Relaxed structures from a DFT study of randomly placed interstitial B atoms in Ir (Fm-3m); 5.8 per 100 lattice sites

They can include metastable forms, forms that only their symmetry keeps from distorting, and reference structures, such as a clean host or a free molecule. Many lattices were held, and may come from another functional. Learned potentials proposed many of the starting structures, and made any amorphous part.

A periodic cell (12 B and 208 Ir atoms), relaxed in PBEsol with the lattice free:
220
Lattice="3.8925 -9.685 9.6879 3.8768 -7.7714 -11.6425 13.5701 5.8055 0.0158" pbc="T T T"
Ir 5.795 -7.745 -9.711
Ir 7.752 -5.818 -9.712
Ir 11.491 -5.808 -9.702
B 13.576 -5.845 -9.675
Ir 9.676 -3.876 -9.683
Ir 17.461 -3.865 -9.683
Ir 15.543 -1.933 -9.651
Ir 13.574 -3.765 -9.563
Ir 11.613 -7.757 -7.884
Ir 5.698 -9.686 -7.764
Ir 9.811 -9.728 -7.76
Ir 7.739 -7.627 -7.772
Ir 9.678 -5.799 -7.765
B 7.758 -9.7 -7.748
Ir 3.883 -7.742 -7.749
Ir 5.795 -5.823 -7.75
Ir 17.466 -5.81 -7.739
Ir 7.758 -3.901 -7.741
Ir 11.608 -3.856 -7.736
Ir 15.543 -3.852 -7.717
Ir 13.588 -1.913 -7.702
Ir 15.515 -0.022 -7.731
Ir 13.589 -5.796 -7.617
Ir 17.467 -7.76 -5.93
Ir 9.705 -11.67 -5.799
Ir 5.83 -11.631 -5.827
Ir 11.649 -9.852 -5.791
Ir 5.808 -7.751 -5.808
B 11.635 -7.774 -5.824
Ir 13.707 -7.766 -5.805
Ir 9.569 -7.749 -5.809
Ir 3.876 -5.837 -5.822
Ir 7.744 -5.815 -5.815
Ir 15.527 -5.788 -5.811
Ir 11.618 -5.692 -5.811
Ir 5.813 -3.924 -5.821
Ir 9.681 -3.88 -5.825
Ir 13.581 -3.859 -5.8
Ir 17.453 -3.873 -5.802
Ir 7.79 -1.961 -5.82
Ir 11.64 -1.947 -5.812
Ir 15.513 -1.938 -5.797
Ir 13.578 -0.016 -5.803
Ir 15.518 1.894 -5.788
Ir 7.753 -9.714 -5.678
Ir 5.825 -1.966 -4.012
Ir 9.709 -13.598 -3.875
Ir 11.661 -11.66 -3.862
Ir 7.76 -11.647 -3.877
Ir 15.503 -11.645 -3.886
Ir 17.465 -9.835 -3.882
Ir 5.812 -9.689 -3.876
Ir 9.703 -9.712 -3.867
Ir 13.598 -9.738 -3.856
Ir 3.876 -7.758 -3.89
Ir 7.742 -7.752 -3.877
B 17.467 -7.764 -3.867
Ir 19.531 -7.776 -3.871
Ir 5.804 -5.835 -3.9
Ir 9.68 -5.82 -3.88
Ir 13.585 -5.802 -3.867
Ir 17.45 -5.692 -3.874
Ir 3.862 -3.915 -3.894
Ir 7.757 -3.91 -3.915
Ir 11.634 -3.894 -3.887
Ir 15.504 -3.871 -3.877
Ir 9.693 -1.959 -3.913
Ir 13.591 -1.945 -3.881
Ir 7.769 -0.012 -3.902
Ir 11.645 -0.01 -3.893
Ir 15.514 -0.025 -3.875
Ir 13.579 1.913 -3.861
Ir 11.649 -7.784 -3.763
Ir 15.405 -7.766 -3.85
Ir 9.707 -11.644 -2.06
Ir 11.64 -1.951 -2.087
Ir 9.706 -15.515 -1.954
Ir 11.65 -13.583 -1.958
Ir 15.386 -13.572 -1.955
Ir 5.825 -11.644 -1.959
Ir 7.748 -9.687 -1.968
Ir 9.681 -7.778 -1.976
Ir 5.799 -7.745 -1.96
Ir 3.858 -5.829 -1.958
Ir 7.733 -5.836 -1.968
Ir 11.642 -5.849 -1.987
Ir 5.796 -4.023 -1.96
Ir 9.67 -3.908 -1.987
Ir 13.589 -3.903 -1.972
Ir 7.864 -1.956 -1.987
Ir 15.513 -1.951 -1.957
B 5.801 -1.95 -1.952
Ir 9.697 -0.02 -2.001
Ir 13.605 -0.002 -1.956
Ir 11.671 1.907 -1.973
Ir 7.777 -17.442 -1.948
Ir 7.757 -13.596 -1.946
Ir 13.579 -11.635 -1.939
Ir 17.463 -11.513 -1.913
Ir 11.661 -9.718 -1.947
Ir 15.503 -9.719 -1.914
Ir 19.428 -9.722 -1.912
Ir 13.596 -7.78 -1.926
Ir 15.511 -5.819 -1.932
Ir 1.941 -3.899 -1.945
Ir 17.43 -3.881 -1.944
Ir 3.741 -1.948 -1.93
Ir 5.805 0.124 -1.931
Ir 13.583 3.854 -1.928
Ir 17.459 -7.786 -1.806
Ir 5.797 -9.69 -0.167
Ir 9.675 -5.848 -0.161
Ir 11.645 -4.014 -0.12
Ir 15.499 -3.905 -0.058
Ir 9.689 1.824 -0.123
Ir 7.763 -15.512 -0.004
Ir 9.707 -13.7 -0.009
Ir 7.636 -11.653 -0.023
B 9.699 -11.632 0.01
Ir 11.768 -11.634 0.008
Ir 15.498 -11.621 0.032
Ir 13.596 -9.702 0.009
Ir 17.467 -9.72 0.039
Ir 9.707 -9.568 -0.029
Ir 7.736 -7.765 -0.041
Ir 11.679 -7.79 -0.04
Ir 15.517 -7.791 0.008
Ir 19.402 -7.8 0.006
Ir 3.849 -7.737 -0.04
Ir 13.609 -5.872 -0.042
Ir 17.431 -5.852 -0.017
Ir 5.797 -5.828 -0.025
Ir 3.854 -3.898 0.002
Ir 7.728 -3.892 -0.035
Ir 1.918 -1.929 0.008
Ir 9.552 -1.937 -0.031
B 11.628 -1.94 -0.021
Ir 13.709 -1.939 -0.013
Ir 3.847 0.029 0.014
Ir 7.726 0.006 -0.016
Ir 15.52 0.007 -0.003
Ir 11.684 0.111 -0.019
Ir 5.787 1.942 -0.001
Ir 13.608 1.935 -0.004
B 9.692 3.895 -0.008
Ir 11.767 3.88 0.011
Ir 5.8 -1.938 0.113
Ir 17.333 -3.897 1.822
Ir 3.849 -1.933 1.822
Ir 7.768 -13.601 1.947
Ir 5.821 -11.791 1.931
Ir 13.581 -11.634 1.949
B 5.833 -9.72 1.897
Ir 13.627 -7.82 1.938
Ir 17.441 -7.793 1.932
Ir 5.799 -7.644 1.925
Ir 11.777 -5.972 1.94
Ir 15.503 -5.881 1.914
Ir 3.861 -5.803 1.904
Ir 7.635 -5.814 1.927
B 9.7 -5.824 1.919
Ir 1.934 -3.875 1.921
Ir 5.815 -3.89 1.923
Ir 13.719 -3.899 1.92
Ir 7.709 -1.92 1.932
Ir 15.512 -1.903 1.938
Ir 5.788 0.027 1.928
Ir 7.886 -9.706 1.952
Ir 11.68 -9.697 1.952
Ir 15.534 -9.72 1.954
Ir 9.727 -7.874 1.954
B 11.66 -3.904 1.97
Ir 9.576 -3.764 1.951
Ir 9.689 -0.125 1.957
Ir 13.614 0.016 1.969
Ir 11.779 1.953 1.967
Ir 9.723 -11.656 2.075
Ir 11.674 -1.834 2.071
Ir 7.765 -11.68 3.891
Ir 9.721 -9.685 3.904
Ir 13.604 -9.712 3.87
Ir 11.679 -7.787 3.908
Ir 15.522 -7.786 3.874
Ir 7.774 -7.739 3.917
Ir 3.885 -7.617 3.882
Ir 17.454 -5.968 3.884
Ir 13.608 -5.872 3.907
Ir 5.849 -5.815 3.903
Ir 3.891 -3.999 3.877
Ir 7.743 -3.889 3.913
Ir 15.395 -3.894 3.896
B 17.444 -3.888 3.905
Ir 9.688 -1.927 3.925
Ir 13.622 -1.923 3.911
Ir 11.655 0.03 3.923
Ir 15.517 0.009 3.888
Ir 5.944 -9.707 3.989
Ir 9.709 -5.822 4.005
Ir 11.661 -3.884 4.031
Ir 5.844 -11.67 5.824
Ir 7.79 -9.683 5.844
Ir 9.713 -7.766 5.815
Ir 13.598 -7.781 5.803
Ir 5.85 -7.729 5.846
Ir 3.903 -5.812 5.833
Ir 7.761 -5.816 5.836
Ir 11.643 -5.838 5.826
Ir 15.537 -5.848 5.829
Ir 9.707 -3.886 5.848
Ir 13.601 -3.885 5.829
Ir 11.64 -1.947 5.833
Ir 15.528 -1.943 5.836
Ir 17.468 -3.888 5.965
Ir 13.587 -5.825 7.62
Ir 11.632 -7.769 7.728
Ir 5.837 -9.672 7.765
Ir 3.905 -7.752 7.765
Ir 7.75 -7.743 7.764
Ir 9.696 -5.821 7.752
Ir 15.541 -3.876 7.763

A periodic cell (12 B and 208 Ir atoms), relaxed in PBEsol with the lattice free:
220
Lattice="3.8851 -7.7576 -11.6424 -11.6319 3.8747 -7.7512 7.7655 11.6392 -3.8844" pbc="T T T"
Ir 0.022 5.828 -21.338
Ir -1.941 3.891 -21.195
Ir -5.807 -1.972 -19.43
Ir -3.87 0.005 -19.417
Ir -1.927 1.947 -19.406
Ir -3.895 3.89 -19.388
Ir 0.015 3.875 -19.421
Ir -1.948 5.832 -19.397
Ir 1.946 5.828 -19.425
Ir -0.007 7.762 -19.409
Ir -5.803 -0.021 -17.615
Ir -0.004 5.826 -17.606
Ir -5.807 -3.918 -17.486
Ir -7.73 -1.998 -17.489
Ir -3.995 -1.979 -17.486
B -1.93 -1.941 -17.46
Ir -1.922 0.134 -17.478
Ir 0.019 1.934 -17.476
Ir -3.87 1.956 -17.478
Ir -1.95 3.869 -17.479
Ir 1.83 3.874 -17.479
B 3.888 3.897 -17.454
Ir -3.868 5.816 -17.472
Ir 3.896 5.958 -17.468
Ir -1.937 7.77 -17.465
Ir 1.94 7.768 -17.459
Ir 0 9.686 -17.454
Ir 1.925 0.001 -17.437
Ir 3.849 1.834 -17.42
Ir 5.958 3.907 -17.449
Ir -3.87 -3.91 -15.535
Ir 0.023 -3.906 -15.514
Ir -5.82 -2.094 -15.524
Ir 1.946 -1.955 -15.503
Ir -7.86 -0.024 -15.491
B -5.804 -0.014 -15.536
Ir -3.748 -0.004 -15.525
Ir 0.016 -0.015 -15.518
Ir 3.851 -0.008 -15.463
Ir -1.954 1.948 -15.523
Ir 1.941 1.919 -15.494
Ir 5.815 1.96 -15.466
Ir -5.804 2.069 -15.513
Ir 0 3.755 -15.527
Ir -3.86 3.873 -15.527
Ir 7.749 3.895 -15.51
Ir -5.79 5.804 -15.525
Ir -2.055 5.819 -15.533
B 0.012 5.825 -15.543
Ir 2.074 5.836 -15.501
Ir 5.828 5.834 -15.513
Ir -3.841 7.765 -15.54
Ir 3.875 7.78 -15.52
Ir 0.013 7.89 -15.51
Ir -1.919 9.709 -15.52
Ir 1.948 9.697 -15.511
Ir -1.928 -1.972 -15.394
Ir 3.893 3.871 -15.37
Ir 0.001 1.912 -13.691
Ir -5.775 7.74 -13.727
Ir 0.031 -5.821 -13.594
Ir -1.927 -3.903 -13.583
Ir 1.973 -3.909 -13.609
Ir -3.886 -1.966 -13.57
Ir 0.011 -1.947 -13.605
Ir 3.895 -1.95 -13.587
Ir -1.962 -0.031 -13.586
Ir 1.959 -0.013 -13.582
Ir -3.891 1.943 -13.594
Ir 3.89 1.924 -13.571
Ir -5.809 3.874 -13.582
Ir -1.955 3.888 -13.591
Ir 1.962 3.875 -13.562
Ir 5.831 3.878 -13.556
Ir 9.723 3.884 -13.564
Ir 7.768 5.669 -13.573
Ir -3.858 5.802 -13.584
Ir 3.893 5.821 -13.553
Ir -1.923 7.766 -13.588
Ir 1.965 7.783 -13.558
Ir 5.67 7.767 -13.573
Ir -3.808 9.689 -13.625
Ir 0.013 9.708 -13.567
Ir 3.857 9.715 -13.576
Ir -1.906 11.641 -13.599
Ir 7.724 -1.939 -13.54
Ir -9.67 -0.003 -13.543
Ir -5.829 -0.007 -13.459
Ir 5.789 0.001 -13.536
Ir -7.75 1.955 -13.544
Ir 7.748 1.975 -13.545
Ir 0.02 5.835 -13.473
Ir 0.011 -3.894 -11.783
Ir 1.969 -1.957 -11.782
Ir 1.975 -5.852 -11.685
Ir 3.895 -3.912 -11.689
Ir -1.978 -1.941 -11.66
Ir 5.822 -1.932 -11.659
Ir -0.004 -0.129 -11.666
Ir -2.041 1.931 -11.74
Ir -3.875 3.889 -11.656
Ir -1.945 5.83 -11.656
B -5.816 7.631 -11.659
Ir -3.743 7.762 -11.656
Ir 0.01 11.632 -11.651
Ir -7.761 -0.002 -11.621
Ir -3.911 -0.022 -11.649
Ir 3.904 0 -11.647
Ir -9.68 1.934 -11.627
B 0.048 1.93 -11.63
Ir 2.11 1.944 -11.63
Ir 5.824 1.941 -11.624
Ir -5.832 1.952 -11.647
Ir -7.779 3.863 -11.627
Ir 3.914 3.892 -11.636
Ir 7.76 3.876 -11.615
Ir 0.023 4.001 -11.628
Ir -5.822 5.628 -11.629
Ir 1.976 5.811 -11.637
Ir 5.834 5.811 -11.625
Ir 9.721 5.79 -11.626
Ir 0.009 7.784 -11.65
Ir 3.9 7.763 -11.624
Ir -5.786 9.7 -11.63
Ir -1.91 9.696 -11.646
Ir 1.942 9.717 -11.649
Ir -3.718 11.639 -11.648
Ir -1.917 13.572 -11.647
Ir 7.784 7.759 -11.516
Ir 1.949 7.771 -9.842
Ir 2.044 -4.013 -9.728
B -0.042 -3.923 -9.709
Ir -0.1 -1.85 -9.67
B 1.982 -1.929 -9.698
Ir 4.026 -1.926 -9.719
Ir -1.994 -0.093 -9.685
Ir -5.834 -0.014 -9.69
Ir 5.838 0.021 -9.714
Ir 1.988 0.128 -9.654
Ir -7.759 1.928 -9.697
Ir -4.032 1.934 -9.695
Ir 3.92 1.949 -9.68
B -1.982 1.975 -9.658
Ir -9.688 3.869 -9.704
Ir -5.838 3.858 -9.676
Ir 1.986 3.9 -9.687
Ir 5.844 3.874 -9.709
Ir -1.939 4.032 -9.691
Ir -7.778 5.797 -9.69
Ir -3.869 5.819 -9.697
Ir 0.02 5.831 -9.691
Ir 3.92 5.798 -9.728
Ir 7.788 5.818 -9.703
Ir -1.926 7.763 -9.708
Ir 5.864 7.762 -9.735
Ir -3.839 9.703 -9.681
Ir -0.001 9.7 -9.719
Ir 3.91 9.731 -9.726
Ir -1.93 11.637 -9.703
Ir 1.955 11.638 -9.717
Ir 0.001 13.567 -9.716
Ir -5.81 7.775 -9.586
Ir 0.1 1.972 -9.549
Ir -5.818 5.81 -7.884
Ir 4.005 7.761 -7.899
Ir 0.002 11.65 -7.891
Ir -5.83 1.917 -7.762
Ir -7.766 3.84 -7.776
Ir -11.592 3.873 -7.775
Ir -3.889 3.873 -7.754
Ir 3.913 3.866 -7.784
Ir 1.946 5.69 -7.759
Ir -1.946 5.819 -7.752
Ir 5.876 5.797 -7.807
Ir -3.853 7.77 -7.764
Ir -0.145 7.76 -7.754
B 1.914 7.762 -7.779
Ir 7.812 7.764 -7.804
Ir -1.951 9.702 -7.775
Ir 5.869 9.728 -7.794
Ir 1.959 9.831 -7.776
Ir 3.919 11.652 -7.783
Ir -1.955 -1.911 -7.721
Ir -3.909 -0.007 -7.742
Ir 0.011 0.009 -7.69
Ir 3.903 0.026 -7.729
Ir 1.977 1.956 -7.704
Ir 0 3.916 -7.714
Ir 1.954 -1.913 -7.611
Ir -1.942 1.947 -7.6
Ir 5.976 7.765 -5.941
Ir 7.807 9.731 -5.854
Ir 5.861 11.662 -5.867
Ir 0.004 -1.917 -5.798
Ir -1.937 -0.006 -5.807
Ir 1.945 0.022 -5.79
Ir -3.877 1.927 -5.816
Ir 0.014 1.947 -5.798
Ir 3.881 1.933 -5.817
Ir -5.819 3.736 -5.823
Ir -1.937 3.88 -5.8
Ir 1.923 3.867 -5.8
Ir 3.876 5.676 -5.838
Ir -3.749 5.809 -5.809
Ir -0.032 5.795 -5.778
B 3.905 7.739 -5.816
Ir 3.919 9.816 -5.824
Ir 1.824 7.74 -5.686
Ir 0.012 0.011 -3.881
Ir -5.796 1.935 -3.882
Ir -1.927 1.941 -3.894
Ir 1.939 1.928 -3.872
Ir 0.002 3.871 -3.869
Ir 3.744 3.867 -3.86
B 5.856 7.907 -3.857
Ir 5.841 9.911 -3.883
Ir 1.901 5.79 -3.835
Ir 3.77 7.764 -3.735
Ir 0.008 1.936 -1.958
Ir 1.934 3.874 -1.925

A periodic cell (12 B and 208 Ir atoms), relaxed in PBEsol with the lattice free:
220
Lattice="0.0076 11.6449 -7.7496 -0.0013 -7.763 -11.6238 -15.5242 -0.0079 0.0034" pbc="T T T"
Ir -9.734 3.878 -17.532
Ir -3.978 1.73 -17.425
Ir -15.366 1.941 -17.44
Ir -11.658 1.921 -17.43
Ir -7.776 1.889 -17.413
B -1.896 1.913 -17.439
B -3.838 3.746 -17.4
Ir -13.56 3.903 -17.446
Ir -1.768 4 -17.433
Ir -5.92 3.856 -17.324
Ir -13.595 -1.942 -15.491
Ir -9.677 -1.914 -15.471
Ir -5.821 -1.937 -15.49
Ir -1.943 -1.945 -15.492
Ir -11.635 0 -15.483
Ir -7.75 -0.019 -15.48
Ir -3.904 -0.046 -15.461
Ir -0.003 -0.008 -15.498
Ir -9.699 1.803 -15.481
Ir -13.576 1.941 -15.483
Ir -5.843 1.87 -15.456
Ir -15.471 3.893 -15.469
Ir -11.779 3.885 -15.49
B -9.731 3.876 -15.46
Ir -13.564 5.835 -15.495
Ir -5.863 5.803 -15.461
Ir -1.862 5.804 -15.46
Ir -9.722 5.95 -15.495
Ir -1.932 1.927 -15.37
Ir -7.675 3.852 -15.442
Ir -3.874 3.855 -15.349
Ir -13.584 -0.003 -13.694
Ir -13.594 -3.881 -13.569
Ir -1.918 -3.851 -13.566
Ir -5.826 -3.85 -13.564
Ir -11.623 -1.937 -13.571
Ir -7.755 -1.934 -13.552
Ir -3.881 -1.923 -13.561
Ir -0.011 -1.947 -13.584
Ir -9.689 -0.003 -13.55
Ir -1.949 -0.014 -13.571
Ir -15.518 1.949 -13.564
Ir -15.489 5.797 -13.552
Ir -3.842 5.775 -13.568
Ir -13.553 7.737 -13.568
Ir -1.891 7.706 -13.601
Ir -9.694 -3.856 -13.544
Ir -5.818 -0.012 -13.543
Ir -11.634 1.939 -13.548
Ir -7.749 1.904 -13.52
Ir -3.891 1.908 -13.547
Ir -5.823 3.843 -13.542
Ir -13.572 3.874 -13.536
Ir -1.914 3.87 -13.548
Ir -11.651 5.82 -13.534
Ir -7.779 5.81 -13.536
Ir -9.704 3.867 -13.396
Ir -3.864 -3.843 -11.752
Ir -1.865 -5.781 -11.657
Ir -11.658 -7.762 -11.611
Ir -15.463 -7.729 -11.646
Ir -13.565 -5.813 -11.624
Ir -9.723 -5.804 -11.624
Ir -5.847 -5.688 -11.644
Ir -15.51 -3.87 -11.641
Ir -11.626 -3.884 -11.633
Ir -7.786 -3.86 -11.63
Ir -13.57 -2.068 -11.635
Ir -9.692 -1.946 -11.629
Ir -5.84 -1.917 -11.636
Ir -1.928 -1.922 -11.643
B -13.577 -0.002 -11.634
Ir -11.507 -0.008 -11.625
Ir -7.759 -0.004 -11.617
Ir -3.886 0.024 -11.644
Ir -0.12 0.01 -11.635
Ir -9.685 1.925 -11.599
Ir -5.817 1.933 -11.619
Ir -1.939 1.95 -11.632
Ir -13.58 2.066 -11.611
Ir -3.853 3.849 -11.631
Ir -11.639 3.882 -11.594
Ir -7.748 3.857 -11.608
Ir 0.005 3.875 -11.616
Ir -5.805 5.659 -11.62
Ir -13.564 5.806 -11.608
Ir -9.71 5.816 -11.61
Ir -1.892 5.754 -11.615
Ir -15.498 7.613 -11.614
Ir -3.747 7.614 -11.625
Ir -11.627 7.726 -11.613
B -5.839 7.709 -11.647
Ir -7.919 7.753 -11.619
Ir -15.454 -5.791 -9.687
Ir -11.66 -5.801 -9.701
Ir -7.793 -5.805 -9.677
Ir -3.854 -5.821 -9.675
Ir -13.565 -3.876 -9.693
Ir -9.711 -3.878 -9.708
Ir -5.965 -3.871 -9.674
Ir -1.802 -3.878 -9.692
B -3.887 -3.757 -9.702
Ir -11.627 -1.965 -9.696
Ir -7.773 -1.924 -9.704
Ir 0 -1.939 -9.687
Ir -3.885 -1.754 -9.714
Ir -9.697 -0.017 -9.684
Ir -5.847 0.022 -9.702
Ir -1.921 0.027 -9.692
Ir -11.641 1.933 -9.681
Ir -7.741 1.942 -9.691
Ir -3.875 1.962 -9.698
Ir -0.018 1.961 -9.686
Ir -13.592 3.881 -9.668
Ir -9.685 3.891 -9.694
Ir -5.807 3.864 -9.681
Ir -1.934 3.866 -9.686
Ir -15.508 5.793 -9.669
Ir -11.636 5.833 -9.676
Ir -7.777 5.794 -9.682
Ir -3.85 5.76 -9.671
Ir -13.542 7.738 -9.667
Ir -9.721 7.756 -9.668
Ir -11.622 9.696 -9.657
Ir -7.843 9.699 -9.66
Ir -13.584 -0.014 -9.574
Ir -5.848 7.71 -9.582
Ir -1.91 7.681 -9.646
Ir -15.461 9.695 -9.574
Ir -3.886 9.659 -9.56
Ir -3.882 0.051 -7.874
Ir -9.688 1.928 -7.885
Ir -11.646 3.884 -7.884
Ir -1.894 9.682 -7.881
Ir -11.657 -3.885 -7.755
Ir -7.801 -3.878 -7.752
Ir -13.568 -1.975 -7.763
Ir -9.72 -1.959 -7.782
Ir -5.865 -1.922 -7.772
Ir -1.917 -1.933 -7.777
Ir -11.647 -0.041 -7.788
Ir -7.76 -0.006 -7.792
Ir -0.012 0.019 -7.777
Ir -13.61 1.926 -7.78
Ir -5.823 1.966 -7.774
Ir -1.927 1.976 -7.761
Ir -7.735 3.903 -7.774
Ir -3.871 3.878 -7.756
Ir -0.003 3.883 -7.756
Ir -13.589 5.826 -7.751
Ir -9.686 5.835 -7.764
Ir -5.816 5.791 -7.75
Ir -1.93 5.791 -7.752
Ir -15.486 7.725 -7.751
Ir -3.882 7.68 -7.775
Ir -13.543 9.702 -7.753
Ir -15.494 -3.912 -7.745
Ir -3.862 -3.933 -7.656
Ir -7.8 7.744 -7.747
Ir -11.635 7.763 -7.746
Ir -5.859 9.548 -7.738
Ir -9.722 9.687 -7.729
Ir -5.858 -3.897 -5.954
Ir -15.511 -1.969 -5.962
Ir -3.879 -2.032 -5.917
Ir -7.815 -1.946 -5.869
Ir -9.732 -3.886 -5.814
Ir -11.655 -1.96 -5.841
Ir -9.724 -0.154 -5.836
Ir -13.603 -0.036 -5.843
Ir -5.971 0.007 -5.815
Ir -1.817 0.032 -5.833
B -3.896 0.054 -5.821
Ir -11.76 1.816 -5.821
B -9.682 1.902 -5.809
Ir -7.632 1.976 -5.817
Ir 0.001 1.951 -5.825
Ir -3.874 2.106 -5.808
Ir -13.725 3.877 -5.814
B -11.672 3.9 -5.813
Ir -5.816 3.916 -5.807
Ir -1.923 3.898 -5.809
Ir -9.592 3.988 -5.81
Ir -15.513 5.821 -5.81
Ir -7.743 5.834 -5.807
Ir -3.89 5.803 -5.803
Ir -11.64 5.957 -5.808
Ir -1.933 7.608 -5.814
Ir -5.87 7.691 -5.8
Ir -13.579 7.754 -5.797
Ir -9.694 7.76 -5.814
Ir -13.388 -1.962 -3.871
Ir -1.928 -1.963 -3.852
B -15.39 -1.95 -3.897
Ir -9.736 -1.94 -3.874
Ir -6.06 -1.858 -3.876
Ir -11.65 -0.005 -3.853
Ir -15.502 0.13 -3.872
Ir -7.847 0.051 -3.856
Ir -13.585 1.928 -3.85
Ir -1.914 1.987 -3.863
Ir -3.869 3.908 -3.858
Ir -0.003 3.893 -3.87
B -4.03 -1.959 -3.849
Ir -3.865 0.126 -3.755
Ir -5.834 2.001 -3.849
Ir -7.74 3.925 -3.848
Ir -9.724 1.959 -3.731
Ir -11.651 3.895 -3.741
Ir -5.891 0.046 -2.053
Ir -13.548 0.008 -1.92
Ir -9.734 -0.005 -1.931
Ir -1.868 0.069 -1.936
Ir -11.663 1.93 -1.922
Ir -15.492 1.964 -1.933
Ir -7.785 1.989 -1.941
Ir -3.847 2.013 -1.937
Ir -3.748 0.03 -0.102
Ir -7.903 -0.004 -0.003
B -5.831 -0.007 -0.02
